Relaxed structures: Fm-3m BaSe(100) on Pnma Rb2ZnCl4(001)

6 cells of BaSe(100) on 2 of Rb2ZnCl4(001), with [011] along [100]; the film is strained by +1.3% and −1.4% in the plane and +0.3% along its normal. The learned potential PET-MAD placed the film on the substrate, for up to three pairs of terminations. DFT then relaxed up to 6 Å on each side of the interface, with the rest of the substrate held and the rest of the film rigid, and the same atoms of each slab alone.

The interface (36 Ba, 48 Cl, 24 Rb, 36 Se and 12 Zn atoms), relaxed in r2SCAN+rVV10:
156
Lattice="0 9.216 0 -14.2037 0 0 0 0 50.4" pbc="T T F"
Rb -8.856 4.99 7.158
Rb -1.754 4.99 7.158
Cl -10.598 7.662 7.346
Cl -7.145 7.68 7.324
Cl -3.496 7.662 7.346
Cl -0.044 7.68 7.324
Cl -8.887 1.891 7.977
Cl -1.785 1.891 7.977
Cl -12.449 4.457 8.059
Cl -5.347 4.457 8.059
Zn -12.431 6.722 8.225
Zn -5.33 6.722 8.225
Rb -12.424 1.099 8.338
Rb -5.323 1.099 8.338
Zn -8.881 2.568 10.133
Zn -1.779 2.568 10.133
Rb -8.871 8.078 10.315
Rb -1.769 8.078 10.315
Cl -8.89 4.805 10.41
Cl -1.788 4.805 10.41
Cl -12.442 7.486 10.389
Cl -5.34 7.486 10.389
Cl -14.188 1.645 11.147
Cl -10.672 1.634 11.146
Cl -7.086 1.645 11.147
Cl -3.571 1.634 11.146
Rb -12.426 4.444 11.444
Rb -5.324 4.444 11.444
Rb -12.428 9.06 13.311
Rb -5.326 9.06 13.311
Cl -14.166 6.257 13.572
Cl -10.691 6.257 13.572
Cl -7.064 6.257 13.572
Cl -3.589 6.257 13.572
Cl -8.877 0.176 14.434
Cl -1.776 0.176 14.434
Cl -12.428 2.929 14.395
Cl -5.326 2.929 14.395
Rb -8.877 3.449 14.498
Rb -1.776 3.449 14.498
Zn -8.877 7.151 14.563
Zn -1.776 7.151 14.563
Zn -12.428 2.065 16.496
Zn -5.326 2.065 16.496
Rb -12.428 5.767 16.561
Rb -5.326 5.767 16.561
Cl -12.428 9.04 16.625
Cl -5.326 9.04 16.625
Cl -8.877 6.287 16.664
Cl -1.776 6.287 16.664
Cl -10.615 2.959 17.487
Cl -7.14 2.959 17.487
Cl -3.513 2.959 17.487
Cl -0.038 2.959 17.487
Rb -8.877 0.156 17.748
Rb -1.776 0.156 17.748
Rb -1.783 4.912 19.603
Rb -8.856 4.961 19.622
Cl -3.492 7.745 19.977
Cl -0.024 7.737 19.99
Cl -10.61 7.77 20.142
Cl -7.12 7.79 20.09
Cl -5.383 4.621 20.343
Rb -12.458 1.341 20.393
Rb -5.253 1.329 20.425
Cl -12.373 4.607 20.429
Cl -8.9 1.914 20.529
Cl -1.752 1.868 20.608
Zn -12.461 6.796 21.013
Zn -5.276 6.798 20.973
Zn -8.823 2.404 22.718
Zn -1.736 2.576 22.801
Cl -1.945 4.805 22.887
Rb -8.843 7.94 22.971
Rb -1.696 8.069 22.996
Cl -8.772 4.665 23.071
Cl -12.56 7.207 23.231
Cl -5.196 7.218 23.177
Cl -14.027 1.599 23.508
Cl -7.033 1.359 23.585
Cl -3.57 1.483 23.569
Rb -12.072 4.126 23.621
Rb -5.414 4.102 23.552
Cl -10.569 1.357 23.671
Ba -8.592 1.386 26.642
Ba -13.308 1.361 26.69
Se -1.497 8.291 26.686
Ba -3.865 1.37 26.753
Se -10.997 3.741 26.799
Se -6.19 3.727 26.796
Se -1.469 3.706 26.76
Ba -3.843 6.034 26.82
Ba -13.337 6.058 26.844
Se -10.896 8.251 26.785
Se -6.266 8.27 26.812
Ba -8.582 5.964 26.866
Se -13.323 1.381 30.015
Se -8.588 1.41 30.005
Se -3.848 1.389 30.045
Ba -10.964 3.684 30.046
Ba -1.479 3.687 30.019
Se -3.844 6.01 30.044
Ba -10.937 8.321 30.034
Ba -6.234 8.319 30.04
Ba -1.486 8.32 30.032
Ba -6.214 3.686 30.051
Se -13.327 6.019 30.055
Se -8.587 5.985 30.074
Ba -13.321 1.395 33.349
Ba -8.586 1.395 33.349
Ba -3.852 1.395 33.349
Se -10.954 3.699 33.349
Se -6.219 3.699 33.349
Se -1.484 3.699 33.349
Ba -13.321 6.002 33.349
Ba -8.586 6.002 33.349
Ba -3.852 6.002 33.349
Se -10.954 8.306 33.349
Se -6.219 8.306 33.349
Se -1.484 8.306 33.349
Se -13.321 1.395 36.662
Se -8.586 1.395 36.662
Se -3.852 1.395 36.662
Ba -10.954 3.699 36.662
Ba -6.219 3.699 36.662
Ba -1.484 3.699 36.662
Se -13.321 6.002 36.662
Se -8.586 6.002 36.662
Se -3.852 6.002 36.662
Ba -10.954 8.306 36.662
Ba -6.219 8.306 36.662
Ba -1.484 8.306 36.662
Ba -13.318 1.4 39.982
Ba -8.583 1.4 39.982
Ba -3.848 1.4 39.982
Se -10.952 3.705 39.976
Se -6.218 3.705 39.976
Se -1.483 3.705 39.976
Ba -13.318 6.008 39.982
Ba -8.583 6.008 39.982
Ba -3.848 6.008 39.982
Se -10.952 8.313 39.976
Se -6.218 8.313 39.976
Se -1.483 8.313 39.976
Se -13.319 1.4 43.234
Se -8.584 1.4 43.234
Se -3.85 1.4 43.234
Ba -10.951 3.703 43.211
Ba -6.217 3.703 43.211
Ba -1.482 3.703 43.211
Se -13.319 6.008 43.234
Se -8.584 6.008 43.234
Se -3.85 6.008 43.234
Ba -10.951 8.31 43.211
Ba -6.217 8.31 43.211
Ba -1.482 8.31 43.211

The strained slab of Fm-3m BaSe(100) alone (36 Ba and 36 Se atoms), relaxed in r2SCAN+rVV10:
72
Lattice="0 9.216 0 -14.2037 0 0 0 0 30.24" pbc="T T F"
Ba -13.317 1.401 6.915
Ba -8.582 1.401 6.915
Ba -3.848 1.401 6.915
Se -10.95 3.706 6.892
Se -6.215 3.706 6.892
Se -1.481 3.706 6.892
Ba -13.317 6.009 6.915
Ba -8.582 6.009 6.915
Ba -3.848 6.009 6.915
Se -10.95 8.314 6.892
Se -6.215 8.314 6.892
Se -1.481 8.314 6.892
Se -13.319 1.403 10.149
Se -8.584 1.403 10.149
Se -3.85 1.403 10.149
Ba -10.951 3.705 10.144
Ba -6.217 3.705 10.144
Ba -1.482 3.705 10.144
Se -13.319 6.011 10.149
Se -8.584 6.011 10.149
Se -3.85 6.011 10.149
Ba -10.951 8.313 10.144
Ba -6.217 8.313 10.144
Ba -1.482 8.313 10.144
Ba -13.319 1.397 13.463
Ba -8.585 1.397 13.463
Ba -3.85 1.397 13.463
Se -10.952 3.701 13.463
Se -6.217 3.701 13.463
Se -1.483 3.701 13.463
Ba -13.319 6.005 13.463
Ba -8.585 6.005 13.463
Ba -3.85 6.005 13.463
Se -10.952 8.309 13.463
Se -6.217 8.309 13.463
Se -1.483 8.309 13.463
Se -13.319 1.397 16.776
Se -8.585 1.397 16.776
Se -3.85 1.397 16.776
Ba -10.952 3.701 16.776
Ba -6.217 3.701 16.776
Ba -1.483 3.701 16.776
Se -13.319 6.005 16.776
Se -8.585 6.005 16.776
Se -3.85 6.005 16.776
Ba -10.952 8.309 16.776
Ba -6.217 8.309 16.776
Ba -1.483 8.309 16.776
Ba -13.316 1.402 20.096
Ba -8.581 1.402 20.096
Ba -3.847 1.402 20.096
Se -10.951 3.708 20.09
Se -6.216 3.708 20.09
Se -1.482 3.708 20.09
Ba -13.316 6.01 20.096
Ba -8.581 6.01 20.096
Ba -3.847 6.01 20.096
Se -10.951 8.316 20.09
Se -6.216 8.316 20.09
Se -1.482 8.316 20.09
Se -13.317 1.402 23.348
Se -8.583 1.402 23.348
Se -3.848 1.402 23.348
Ba -10.95 3.705 23.325
Ba -6.215 3.705 23.325
Ba -1.481 3.705 23.325
Se -13.317 6.01 23.348
Se -8.583 6.01 23.348
Se -3.848 6.01 23.348
Ba -10.95 8.313 23.325
Ba -6.215 8.313 23.325
Ba -1.481 8.313 23.325
